Relaxed structures from a DFT study of these cases:
- (cyclopentadienyl)trimethoxohafnium adsorbed on a full inhibitor layer of aniline (bound by aniline → C6H6N* + ½ H2; 1.9 per nm²) on bare Ru(0001)
- the reaction HfCp(OMe)3 → C8H13HfO3* + H* (by C-H scission; HfCp(OMe)3 = (cyclopentadienyl)trimethoxohafnium) at a full inhibitor layer of aniline (bound by aniline → C6H6N* + ½ H2; 1.9 per nm²) on bare Ru(0001)
- (cyclopentadienyl)trimethoxohafnium adsorbed on a full inhibitor layer of aniline (bound by aniline → C6H6N* + ½ H2; 1.9 per nm²), less one molecule per cell, on bare Ru(0001)
- the reaction HfCp(OMe)3 → C8H13HfO3* + H* (by C-H scission; HfCp(OMe)3 = (cyclopentadienyl)trimethoxohafnium) at a full inhibitor layer of aniline (bound by aniline → C6H6N* + ½ H2; 1.9 per nm²), less one molecule per cell, on bare Ru(0001)

They can include metastable forms and reference structures, such as a clean host or a free molecule. Learned potentials proposed many of the starting structures, and made any amorphous part.

A slab (C26H32HfN3O3Ru100), relaxed in r2SCAN+rVV10 with the first 50 atoms held:
165
Lattice="13.485 0 0 -6.7425 11.6784 0 0 0 27.5" pbc="T T F"
Ru 0 1.557 6
Ru 2.697 1.557 6
Ru 5.394 1.557 6
Ru 8.091 1.557 6
Ru 10.788 1.557 6
Ru -1.349 3.893 6
Ru 1.348 3.893 6
Ru 4.045 3.893 6
Ru 6.742 3.893 6
Ru 9.439 3.893 6
Ru -2.697 6.229 6
Ru 0 6.229 6
Ru 2.697 6.229 6
Ru 5.394 6.229 6
Ru 8.091 6.229 6
Ru -4.046 8.564 6
Ru -1.349 8.564 6
Ru 1.348 8.564 6
Ru 4.045 8.564 6
Ru 6.742 8.564 6
Ru -5.394 10.9 6
Ru -2.697 10.9 6
Ru 0 10.9 6
Ru 2.697 10.9 6
Ru 5.394 10.9 6
Ru 1.348 0.779 8.126
Ru 4.045 0.779 8.126
Ru 6.742 0.779 8.126
Ru 9.439 0.779 8.126
Ru 12.136 0.779 8.126
Ru 0 3.114 8.126
Ru 2.697 3.114 8.126
Ru 5.394 3.114 8.126
Ru 8.091 3.114 8.126
Ru 10.788 3.114 8.126
Ru -1.349 5.45 8.126
Ru 1.348 5.45 8.126
Ru 4.045 5.45 8.126
Ru 6.742 5.45 8.126
Ru 9.439 5.45 8.126
Ru -2.697 7.786 8.126
Ru 0 7.786 8.126
Ru 2.697 7.786 8.126
Ru 5.394 7.786 8.126
Ru 8.091 7.786 8.126
Ru -4.046 10.121 8.126
Ru -1.349 10.121 8.126
Ru 1.348 10.121 8.126
Ru 4.045 10.121 8.126
Ru 6.742 10.121 8.126
Ru 2.695 1.56 10.239
Ru -1.347 3.892 10.226
Ru 1.352 3.898 10.246
Ru 4.053 3.89 10.249
Ru 9.433 3.894 10.238
Ru 5.397 6.228 10.224
Ru -1.348 8.553 10.235
Ru 1.356 8.565 10.25
Ru 6.747 8.561 10.247
Ru -2.699 10.909 10.224
Ru 0.004 10.911 10.242
Ru 5.395 1.549 10.269
Ru 10.792 1.549 10.274
Ru -0.003 1.553 10.261
Ru 8.107 1.558 10.269
Ru 6.746 3.878 10.252
Ru -2.704 6.231 10.257
Ru 0.006 6.213 10.263
Ru 2.701 6.231 10.26
Ru 8.082 6.232 10.274
Ru -4.045 8.561 10.262
Ru 4.043 8.568 10.252
Ru -5.387 10.901 10.253
Ru 2.701 10.92 10.265
Ru 5.4 10.903 10.259
Ru 12.184 0.73 12.304
Ru 1.356 0.773 12.292
Ru 6.777 0.789 12.346
Ru 0.044 3.085 12.339
Ru 2.712 3.118 12.273
Ru 5.418 3.108 12.302
Ru 8.099 3.107 12.283
Ru 10.787 3.118 12.312
Ru 4.054 5.434 12.318
Ru 6.776 5.403 12.335
Ru 9.442 5.445 12.291
Ru -1.358 5.495 12.326
Ru -2.691 7.781 12.288
Ru 0.032 7.807 12.27
Ru 2.668 7.831 12.298
Ru 5.389 7.827 12.317
Ru -4.043 10.112 12.338
Ru -1.325 10.082 12.284
Ru 1.375 10.07 12.264
Ru 4.049 10.147 12.292
Ru 6.731 10.157 12.285
Ru 4.033 0.82 12.355
Ru 9.439 0.774 12.402
Ru 1.373 5.477 12.354
Ru 8.102 7.787 12.354
C -1.039 2.577 14.415
C 11.138 3.179 14.432
C -2.433 4.607 14.411
C 0.048 4.812 14.449
C 5.512 4.837 14.412
C 4.298 6.974 14.417
C 6.79 6.978 14.447
C -2.893 9.547 14.412
C -1.539 10.061 14.431
H 0.58 11.151 14.423
C -1.331 11.484 14.42
C 2.961 0.161 14.457
N 6.712 0.295 14.457
C 4.286 0.707 14.489
C 0.152 3.363 14.469
C -1.261 5.433 14.476
N 1.201 5.526 14.499
C 4.267 5.542 14.467
C 6.765 5.53 14.482
C 5.534 7.706 14.451
N 7.952 7.688 14.498
C -4.016 10.419 14.494
H 3.313 10.36 14.608
O 9.287 0.606 14.734
H 12.523 1.527 14.695
H 5.53 3.779 14.68
H 10.096 5.064 14.677
H 0.992 6.505 14.703
H 3.386 7.507 14.693
H -3.041 8.51 14.71
H 2.138 0.809 14.758
H 10.312 2.591 14.803
H 3.372 5.06 14.843
H 8.711 7.055 14.752
H 4.471 1.694 14.888
H 1.067 2.956 14.885
H 7.626 5.009 14.894
H -1.335 6.435 14.889
H 5.555 8.709 14.867
H -0.755 9.45 14.867
H -4.957 10.027 14.861
C 3.407 11.274 15.228
H 4.458 11.586 15.202
Hf 7.82 1.214 16.213
O 6.179 2.327 16.197
H 3.152 10.984 16.256
H 9.547 3.943 16.489
H 10.957 1.672 16.786
H 4.24 2.671 16.781
O 0.555 11.189 16.978
C 5.27 2.887 17.096
C 9.287 3.111 17.124
H 5.377 3.979 17.142
C 10.043 1.922 17.3
C 8.191 3.06 18.01
H 1.458 9.625 17.96
C 0.595 10.296 18.046
H 5.389 2.487 18.111
H 7.433 3.818 18.111
H -0.313 9.683 18.052
C 9.387 1.129 18.255
H 9.7 0.153 18.594
C 8.229 1.829 18.687
H 0.661 10.814 19.01
H 7.506 1.477 19.408

A slab (C26H32HfN3O3Ru100), relaxed in r2SCAN+rVV10 with the first 50 atoms held:
165
Lattice="13.485 0 0 -6.7425 11.6784 0 0 0 27.5" pbc="T T F"
Ru 0 1.557 6
Ru 2.697 1.557 6
Ru 5.394 1.557 6
Ru 8.091 1.557 6
Ru 10.788 1.557 6
Ru -1.349 3.893 6
Ru 1.348 3.893 6
Ru 4.045 3.893 6
Ru 6.742 3.893 6
Ru 9.439 3.893 6
Ru -2.697 6.229 6
Ru 0 6.229 6
Ru 2.697 6.229 6
Ru 5.394 6.229 6
Ru 8.091 6.229 6
Ru -4.046 8.564 6
Ru -1.349 8.564 6
Ru 1.348 8.564 6
Ru 4.045 8.564 6
Ru 6.742 8.564 6
Ru -5.394 10.9 6
Ru -2.697 10.9 6
Ru 0 10.9 6
Ru 2.697 10.9 6
Ru 5.394 10.9 6
Ru 1.348 0.779 8.126
Ru 4.045 0.779 8.126
Ru 6.742 0.779 8.126
Ru 9.439 0.779 8.126
Ru 12.136 0.779 8.126
Ru 0 3.114 8.126
Ru 2.697 3.114 8.126
Ru 5.394 3.114 8.126
Ru 8.091 3.114 8.126
Ru 10.788 3.114 8.126
Ru -1.349 5.45 8.126
Ru 1.348 5.45 8.126
Ru 4.045 5.45 8.126
Ru 6.742 5.45 8.126
Ru 9.439 5.45 8.126
Ru -2.697 7.786 8.126
Ru 0 7.786 8.126
Ru 2.697 7.786 8.126
Ru 5.394 7.786 8.126
Ru 8.091 7.786 8.126
Ru -4.046 10.121 8.126
Ru -1.349 10.121 8.126
Ru 1.348 10.121 8.126
Ru 4.045 10.121 8.126
Ru 6.742 10.121 8.126
Ru 2.694 1.56 10.238
Ru -1.346 3.892 10.226
Ru 1.351 3.898 10.246
Ru 4.053 3.89 10.249
Ru 9.434 3.894 10.238
Ru 5.397 6.229 10.224
Ru -1.347 8.553 10.236
Ru 6.748 8.561 10.248
Ru -2.699 10.908 10.224
Ru 0.004 10.911 10.243
Ru 5.395 1.55 10.268
Ru 10.792 1.549 10.273
Ru -0.003 1.553 10.26
Ru 8.107 1.557 10.27
Ru 6.746 3.879 10.252
Ru -2.704 6.231 10.257
Ru 0.006 6.213 10.263
Ru 2.701 6.23 10.258
Ru 8.082 6.232 10.273
Ru -4.045 8.561 10.262
Ru 1.355 8.566 10.251
Ru 4.043 8.568 10.252
Ru -5.387 10.901 10.253
Ru 2.701 10.92 10.266
Ru 5.4 10.903 10.259
Ru 12.181 0.73 12.304
Ru 1.356 0.773 12.294
Ru 6.774 0.79 12.346
Ru 0.043 3.083 12.339
Ru 2.712 3.118 12.272
Ru 5.417 3.109 12.302
Ru 8.1 3.107 12.283
Ru 10.788 3.118 12.308
Ru 4.053 5.436 12.313
Ru 6.776 5.403 12.336
Ru 9.442 5.445 12.291
Ru -1.359 5.495 12.327
Ru -2.691 7.782 12.288
Ru 0.033 7.807 12.271
Ru 2.669 7.831 12.298
Ru 5.388 7.827 12.317
Ru -4.044 10.112 12.336
Ru -1.325 10.083 12.285
Ru 1.376 10.071 12.266
Ru 4.049 10.147 12.293
Ru 6.729 10.157 12.285
Ru 4.033 0.819 12.35
Ru 9.436 0.775 12.405
Ru 1.374 5.476 12.354
Ru 8.103 7.786 12.354
C -1.039 2.578 14.414
C 11.141 3.187 14.428
C -2.422 4.616 14.409
C 5.518 4.839 14.401
C 4.305 6.975 14.417
C 6.796 6.978 14.448
C -2.89 9.544 14.414
C -1.541 10.066 14.431
H 0.573 11.167 14.431
C -1.341 11.49 14.42
C 2.949 0.151 14.451
N 6.699 0.307 14.458
C 4.271 0.706 14.484
C 0.154 3.36 14.47
C 0.059 4.808 14.451
C -1.247 5.436 14.477
N 1.215 5.517 14.502
C 4.273 5.544 14.459
C 6.771 5.53 14.481
C 5.541 7.706 14.452
N 7.959 7.687 14.498
C -4.019 10.409 14.494
O 9.271 0.635 14.74
H 2.122 0.794 14.749
H 12.517 1.528 14.696
H 5.534 3.779 14.666
H 10.109 5.078 14.672
H 1.012 6.496 14.708
H 3.394 7.509 14.694
H -3.032 8.505 14.711
H 3.28 10.38 14.655
H 10.311 2.602 14.795
H 3.378 5.061 14.833
H 8.719 7.054 14.751
H 4.448 1.694 14.883
H 1.067 2.947 14.886
H 7.632 5.007 14.89
H -1.316 6.44 14.885
H 5.563 8.709 14.867
H -0.753 9.459 14.866
H -4.957 10.012 14.859
C 3.389 11.308 15.249
H 4.442 11.61 15.2
Hf 7.792 1.25 16.209
O 6.135 2.34 16.186
H 3.148 11.051 16.29
H 9.519 3.982 16.445
H 4.193 2.722 16.74
H 10.926 1.718 16.804
O 0.547 11.225 16.985
C 5.223 2.933 17.061
C 9.252 3.163 17.095
H 5.34 4.025 17.079
C 10.006 1.979 17.303
C 8.148 3.13 17.971
H 7.389 3.89 18.048
H -0.24 9.652 18.026
H 1.531 9.754 18.035
H 5.328 2.56 18.087
C 0.607 10.346 18.063
C 9.341 1.206 18.267
H 9.652 0.238 18.63
C 8.178 1.912 18.672
H 0.571 10.874 19.024
H 7.448 1.575 19.394

A slab (C26H32HfN3O3Ru100), relaxed in r2SCAN+rVV10 with the first 50 atoms held:
165
Lattice="13.485 0 0 -6.7425 11.6784 0 0 0 27.5" pbc="T T F"
Ru 0 1.557 6
Ru 2.697 1.557 6
Ru 5.394 1.557 6
Ru 8.091 1.557 6
Ru 10.788 1.557 6
Ru -1.349 3.893 6
Ru 1.348 3.893 6
Ru 4.045 3.893 6
Ru 6.742 3.893 6
Ru 9.439 3.893 6
Ru -2.697 6.229 6
Ru 0 6.229 6
Ru 2.697 6.229 6
Ru 5.394 6.229 6
Ru 8.091 6.229 6
Ru -4.046 8.564 6
Ru -1.349 8.564 6
Ru 1.348 8.564 6
Ru 4.045 8.564 6
Ru 6.742 8.564 6
Ru -5.394 10.9 6
Ru -2.697 10.9 6
Ru 0 10.9 6
Ru 2.697 10.9 6
Ru 5.394 10.9 6
Ru 1.348 0.779 8.126
Ru 4.045 0.779 8.126
Ru 6.742 0.779 8.126
Ru 9.439 0.779 8.126
Ru 12.136 0.779 8.126
Ru 0 3.114 8.126
Ru 2.697 3.114 8.126
Ru 5.394 3.114 8.126
Ru 8.091 3.114 8.126
Ru 10.788 3.114 8.126
Ru -1.349 5.45 8.126
Ru 1.348 5.45 8.126
Ru 4.045 5.45 8.126
Ru 6.742 5.45 8.126
Ru 9.439 5.45 8.126
Ru -2.697 7.786 8.126
Ru 0 7.786 8.126
Ru 2.697 7.786 8.126
Ru 5.394 7.786 8.126
Ru 8.091 7.786 8.126
Ru -4.046 10.121 8.126
Ru -1.349 10.121 8.126
Ru 1.348 10.121 8.126
Ru 4.045 10.121 8.126
Ru 6.742 10.121 8.126
Ru 0.003 1.549 10.238
Ru 2.666 1.577 10.201
Ru 5.42 1.565 10.215
Ru 8.116 1.562 10.246
Ru 10.795 1.559 10.243
Ru -1.348 3.896 10.227
Ru 9.444 3.901 10.233
Ru 5.4 6.227 10.229
Ru -1.344 8.563 10.223
Ru 6.751 8.558 10.247
Ru -5.392 10.898 10.241
Ru -2.689 10.871 10.216
Ru 1.344 3.906 10.259
Ru 4.065 3.894 10.272
Ru 6.733 3.887 10.256
Ru -2.695 6.232 10.252
Ru 0.005 6.219 10.273
Ru 2.702 6.229 10.271
Ru 8.084 6.228 10.271
Ru -4.047 8.554 10.261
Ru 1.347 8.556 10.267
Ru 4.042 8.571 10.254
Ru 0.006 10.885 10.266
Ru 2.704 10.916 10.262
Ru 5.394 10.898 10.267
Ru 4.028 0.799 12.197
Ru 1.371 0.746 12.342
Ru 6.699 0.805 12.31
Ru 12.183 0.754 12.283
Ru 0.032 3.088 12.325
Ru 2.692 3.106 12.276
Ru 8.138 3.137 12.288
Ru 10.784 3.114 12.324
Ru 4.061 5.434 12.326
Ru 6.784 5.395 12.329
Ru -1.361 5.499 12.344
Ru 9.458 5.451 12.284
Ru -2.681 7.799 12.274
Ru -0.015 7.837 12.281
Ru 2.687 7.794 12.291
Ru 5.399 7.81 12.312
Ru -4.035 10.098 12.333
Ru 1.365 10.094 12.341
Ru 4.045 10.134 12.34
Ru 6.741 10.152 12.275
Ru 9.497 0.753 12.414
Ru 5.431 3.017 12.379
Ru 1.368 5.481 12.36
Ru 8.118 7.774 12.35
Ru -1.355 10.154 12.371
H 8.192 1.573 13.287
N 5.758 1.522 14.062
C 2.795 11.178 14.072
C 4.623 0.675 14.264
C 3.321 1.261 14.314
C 2.092 0.477 14.411
C -1.144 2.612 14.407
C -2.453 4.694 14.449
C 4.352 6.983 14.383
C 6.846 6.955 14.441
C 5.6 7.693 14.433
C -1.945 10.882 14.385
H 3.274 2.337 14.527
C 11.06 3.262 14.466
C 0.08 3.358 14.45
C 0.03 4.812 14.453
C 5.537 4.84 14.504
C -1.255 5.475 14.503
N 1.208 5.488 14.507
C 6.801 5.509 14.497
C 4.302 5.553 14.485
N 8.007 7.667 14.492
C -3.189 10.113 14.473
C -4.475 10.709 14.47
H 0.591 10.93 14.518
H 3.447 7.532 14.644
H 12.379 1.561 14.69
H 10.095 5.181 14.722
H 1.03 6.469 14.726
H 8.776 7.047 14.747
C 1.597 10.559 14.665
H 6.415 1.617 14.844
H 5.517 3.799 14.804
H 5.642 8.694 14.842
H -3.119 9.095 14.847
H -5.298 10.093 14.819
C 3.897 10.565 14.812
H 4.929 10.892 14.771
H 10.211 2.735 14.887
H 0.97 2.918 14.885
H 7.67 4.987 14.884
H 3.395 5.098 14.865
H -1.291 6.492 14.883
H 1.293 0.888 15.028
H -1.158 10.55 15.065
C 1.984 9.645 15.688
C 3.377 9.664 15.793
O 8.139 1.858 15.987
H 1.306 9.079 16.314
Hf 9.322 0.33 16.41
H 3.965 9.11 16.513
H 6.881 3.354 16.647
H 8.616 3.701 16.803
C 7.856 2.914 16.883
H 12.986 0.715 17.025
O 10.967 1.113 16.988
H -0.956 2.42 17.209
C 12.245 1.394 17.466
H 7.83 2.567 17.923
O 1.793 11.468 18.076
H 12.279 1.282 18.554
H 0.141 10.455 18.765
H 1.676 9.565 18.861
C 1.215 10.555 18.957
H 1.348 10.892 19.99

A slab (C26H32HfN3O3Ru100), relaxed in r2SCAN+rVV10 with the first 50 atoms held:
165
Lattice="13.485 0 0 -6.7425 11.6784 0 0 0 27.5" pbc="T T F"
Ru 0 1.557 6
Ru 2.697 1.557 6
Ru 5.394 1.557 6
Ru 8.091 1.557 6
Ru 10.788 1.557 6
Ru -1.349 3.893 6
Ru 1.348 3.893 6
Ru 4.045 3.893 6
Ru 6.742 3.893 6
Ru 9.439 3.893 6
Ru -2.697 6.229 6
Ru 0 6.229 6
Ru 2.697 6.229 6
Ru 5.394 6.229 6
Ru 8.091 6.229 6
Ru -4.046 8.564 6
Ru -1.349 8.564 6
Ru 1.348 8.564 6
Ru 4.045 8.564 6
Ru 6.742 8.564 6
Ru -5.394 10.9 6
Ru -2.697 10.9 6
Ru 0 10.9 6
Ru 2.697 10.9 6
Ru 5.394 10.9 6
Ru 1.348 0.779 8.126
Ru 4.045 0.779 8.126
Ru 6.742 0.779 8.126
Ru 9.439 0.779 8.126
Ru 12.136 0.779 8.126
Ru 0 3.114 8.126
Ru 2.697 3.114 8.126
Ru 5.394 3.114 8.126
Ru 8.091 3.114 8.126
Ru 10.788 3.114 8.126
Ru -1.349 5.45 8.126
Ru 1.348 5.45 8.126
Ru 4.045 5.45 8.126
Ru 6.742 5.45 8.126
Ru 9.439 5.45 8.126
Ru -2.697 7.786 8.126
Ru 0 7.786 8.126
Ru 2.697 7.786 8.126
Ru 5.394 7.786 8.126
Ru 8.091 7.786 8.126
Ru -4.046 10.121 8.126
Ru -1.349 10.121 8.126
Ru 1.348 10.121 8.126
Ru 4.045 10.121 8.126
Ru 6.742 10.121 8.126
Ru 0.001 1.549 10.238
Ru 2.666 1.576 10.201
Ru 5.419 1.565 10.215
Ru 8.115 1.562 10.246
Ru 10.794 1.558 10.243
Ru -1.35 3.896 10.226
Ru 9.443 3.9 10.234
Ru 5.398 6.227 10.229
Ru -1.345 8.562 10.223
Ru 6.75 8.558 10.248
Ru -5.393 10.898 10.241
Ru -2.69 10.871 10.215
Ru 1.343 3.906 10.259
Ru 4.065 3.895 10.272
Ru 6.732 3.887 10.256
Ru -2.697 6.232 10.252
Ru 0.004 6.219 10.273
Ru 2.701 6.228 10.271
Ru 8.083 6.228 10.272
Ru -4.047 8.554 10.261
Ru 1.346 8.556 10.267
Ru 4.041 8.571 10.254
Ru 0.006 10.886 10.267
Ru 2.703 10.916 10.261
Ru 5.393 10.898 10.267
Ru 4.027 0.799 12.196
Ru 1.371 0.746 12.341
Ru 6.698 0.805 12.311
Ru 12.181 0.754 12.285
Ru 0.031 3.09 12.319
Ru 2.692 3.105 12.276
Ru 8.136 3.137 12.288
Ru 10.784 3.114 12.323
Ru 4.06 5.434 12.325
Ru 6.783 5.395 12.328
Ru -1.361 5.499 12.339
Ru 9.456 5.452 12.285
Ru -2.683 7.799 12.275
Ru -0.015 7.838 12.282
Ru 2.685 7.794 12.293
Ru 5.399 7.811 12.308
Ru -4.036 10.097 12.332
Ru 1.364 10.096 12.342
Ru 4.043 10.134 12.339
Ru 6.74 10.153 12.276
Ru 9.496 0.752 12.413
Ru 5.431 3.017 12.379
Ru 1.366 5.479 12.36
Ru 8.116 7.774 12.35
Ru -1.355 10.154 12.37
H 8.192 1.573 13.287
N 5.756 1.519 14.064
C 2.791 11.179 14.073
C 4.62 0.673 14.265
C 3.318 1.26 14.314
C 2.089 0.477 14.41
C -1.17 2.607 14.401
C 0.059 3.348 14.444
C -2.468 4.693 14.448
C 0.015 4.801 14.45
C 4.338 6.974 14.382
C 6.832 6.951 14.439
C 5.585 7.687 14.43
C -1.951 10.88 14.383
H 3.27 2.336 14.525
C 11.039 3.262 14.467
C 5.527 4.835 14.506
C -1.266 5.469 14.498
N 1.197 5.473 14.505
C 4.292 5.545 14.486
C 6.79 5.506 14.497
N 7.992 7.666 14.49
C -3.195 10.111 14.471
C -4.48 10.709 14.469
H 0.587 10.945 14.525
H 3.431 7.521 14.642
H 12.349 1.554 14.68
H 10.082 5.185 14.721
H 1.021 6.454 14.73
C 1.59 10.564 14.665
H 6.413 1.612 14.846
H 5.509 3.793 14.806
H 8.761 7.048 14.751
H 5.625 8.688 14.837
H -3.126 9.094 14.845
H -5.304 10.094 14.817
C 3.891 10.559 14.811
H 4.924 10.881 14.77
H 10.183 2.735 14.873
H 0.945 2.903 14.88
H 7.66 4.986 14.884
H 3.382 5.086 14.855
H -1.298 6.488 14.873
H 1.288 0.888 15.025
H -1.162 10.546 15.061
C 1.973 9.645 15.685
C 3.367 9.656 15.789
O 8.137 1.846 16.003
H 1.292 9.08 16.307
Hf 9.326 0.321 16.422
H 3.952 9.096 16.505
H 6.875 3.35 16.636
H 8.608 3.687 16.828
C 7.842 2.904 16.891
H 13.001 0.745 16.994
O 10.975 1.11 16.978
H -0.969 2.439 17.208
C 12.251 1.405 17.451
H 7.792 2.557 17.931
O 1.82 11.465 18.097
H 12.296 1.277 18.537
H 1.361 9.556 18.725
C 1.357 10.594 19.08
H 0.334 10.853 19.368
H 1.991 10.651 19.971

A slab (C20H26HfN2O3Ru100), relaxed in r2SCAN+rVV10 with the first 50 atoms held:
152
Lattice="13.485 0 0 -6.7425 11.6784 0 0 0 25" pbc="T T F"
Ru 0 1.557 6
Ru 2.697 1.557 6
Ru 5.394 1.557 6
Ru 8.091 1.557 6
Ru 10.788 1.557 6
Ru -1.349 3.893 6
Ru 1.348 3.893 6
Ru 4.045 3.893 6
Ru 6.742 3.893 6
Ru 9.439 3.893 6
Ru -2.697 6.229 6
Ru 0 6.229 6
Ru 2.697 6.229 6
Ru 5.394 6.229 6
Ru 8.091 6.229 6
Ru -4.046 8.564 6
Ru -1.349 8.564 6
Ru 1.348 8.564 6
Ru 4.045 8.564 6
Ru 6.742 8.564 6
Ru -5.394 10.9 6
Ru -2.697 10.9 6
Ru 0 10.9 6
Ru 2.697 10.9 6
Ru 5.394 10.9 6
Ru 1.348 0.779 8.126
Ru 4.045 0.779 8.126
Ru 6.742 0.779 8.126
Ru 9.439 0.779 8.126
Ru 12.136 0.779 8.126
Ru 0 3.114 8.126
Ru 2.697 3.114 8.126
Ru 5.394 3.114 8.126
Ru 8.091 3.114 8.126
Ru 10.788 3.114 8.126
Ru -1.349 5.45 8.126
Ru 1.348 5.45 8.126
Ru 4.045 5.45 8.126
Ru 6.742 5.45 8.126
Ru 9.439 5.45 8.126
Ru -2.697 7.786 8.126
Ru 0 7.786 8.126
Ru 2.697 7.786 8.126
Ru 5.394 7.786 8.126
Ru 8.091 7.786 8.126
Ru -4.046 10.121 8.126
Ru -1.349 10.121 8.126
Ru 1.348 10.121 8.126
Ru 4.045 10.121 8.126
Ru 6.742 10.121 8.126
Ru 8.094 1.548 10.247
Ru 2.686 1.554 10.232
Ru 1.344 3.897 10.229
Ru 4.056 3.894 10.247
Ru 6.741 3.884 10.25
Ru 9.449 3.895 10.247
Ru 5.39 6.231 10.226
Ru -1.348 8.552 10.244
Ru 4.041 8.566 10.242
Ru 6.742 8.563 10.248
Ru -2.696 10.899 10.224
Ru 5.396 1.549 10.26
Ru -0.011 1.568 10.273
Ru 10.798 1.56 10.261
Ru -1.342 3.885 10.275
Ru -2.696 6.222 10.255
Ru 0.007 6.218 10.251
Ru 2.7 6.232 10.269
Ru 8.084 6.233 10.268
Ru -4.047 8.563 10.259
Ru 1.352 8.568 10.254
Ru -5.392 10.904 10.257
Ru -0.002 10.901 10.261
Ru 2.697 10.908 10.26
Ru 5.397 10.908 10.258
Ru 2.699 3.119 12.249
Ru 9.463 0.74 12.288
Ru 1.318 0.786 12.296
Ru 4.032 0.818 12.323
Ru 12.149 0.75 12.316
Ru 5.401 3.11 12.291
Ru 8.096 3.106 12.257
Ru 1.333 5.449 12.3
Ru 4.041 5.44 12.336
Ru 6.766 5.415 12.324
Ru 9.469 5.447 12.281
Ru -1.354 5.498 12.314
Ru -2.665 7.734 12.299
Ru 0.033 7.742 12.289
Ru 2.659 7.828 12.314
Ru 5.38 7.832 12.332
Ru -4.052 10.126 12.317
Ru -1.317 10.07 12.322
Ru 1.392 10.099 12.293
Ru 4.042 10.163 12.296
Ru 6.717 10.161 12.287
Ru 6.772 0.785 12.357
Ru 0.07 3.123 12.376
Ru 10.733 3.112 12.383
Ru 8.11 7.789 12.352
C 2.959 0.011 14.407
O 0.647 3.745 14.397
C 6.813 6.971 14.444
C 4.326 7.094 14.423
C -2.619 9.535 14.425
C -1.288 11.643 14.443
C 4.21 0.713 14.452
N 6.62 0.669 14.497
H 2.601 3.062 14.507
O 10.236 3.317 14.462
C 5.433 4.892 14.451
C 6.724 5.524 14.477
C 4.225 5.66 14.484
N 8.001 7.634 14.487
C 5.594 7.757 14.464
C -1.343 10.193 14.474
C -3.849 10.262 14.465
H 7.389 0.044 14.741
H 2.053 0.554 14.671
H 8.275 2.662 14.656
H 5.388 3.84 14.735
H 8.75 6.975 14.705
H 3.443 7.672 14.698
H -2.664 8.481 14.698
H -4.735 9.762 14.838
H 9.526 1.429 14.945
H 4.258 1.705 14.885
H 7.57 4.974 14.88
H 3.328 5.226 14.906
H 5.666 8.763 14.863
H -0.484 9.659 14.87
Hf -1.33 3.759 15.049
C 9.278 2.493 15.084
C 1.699 3.187 15.143
H -1.426 6.928 15.129
H 5.298 11.662 15.537
H 1.422 2.213 15.554
O -1.114 1.992 15.742
C -1.434 6.158 15.884
H 1.969 3.856 15.969
H 9.234 2.713 16.158
H 9.887 5.681 16.153
H 0.736 5.869 16.243
C 12.342 0.716 16.297
C -2.566 5.496 16.416
C -0.282 5.588 16.474
H -0.152 0.433 16.672
H 11.633 0.668 17.133
C -2.113 4.51 17.32
C -0.696 4.57 17.356
H 10.755 3.825 17.881
H -0.054 3.927 17.94
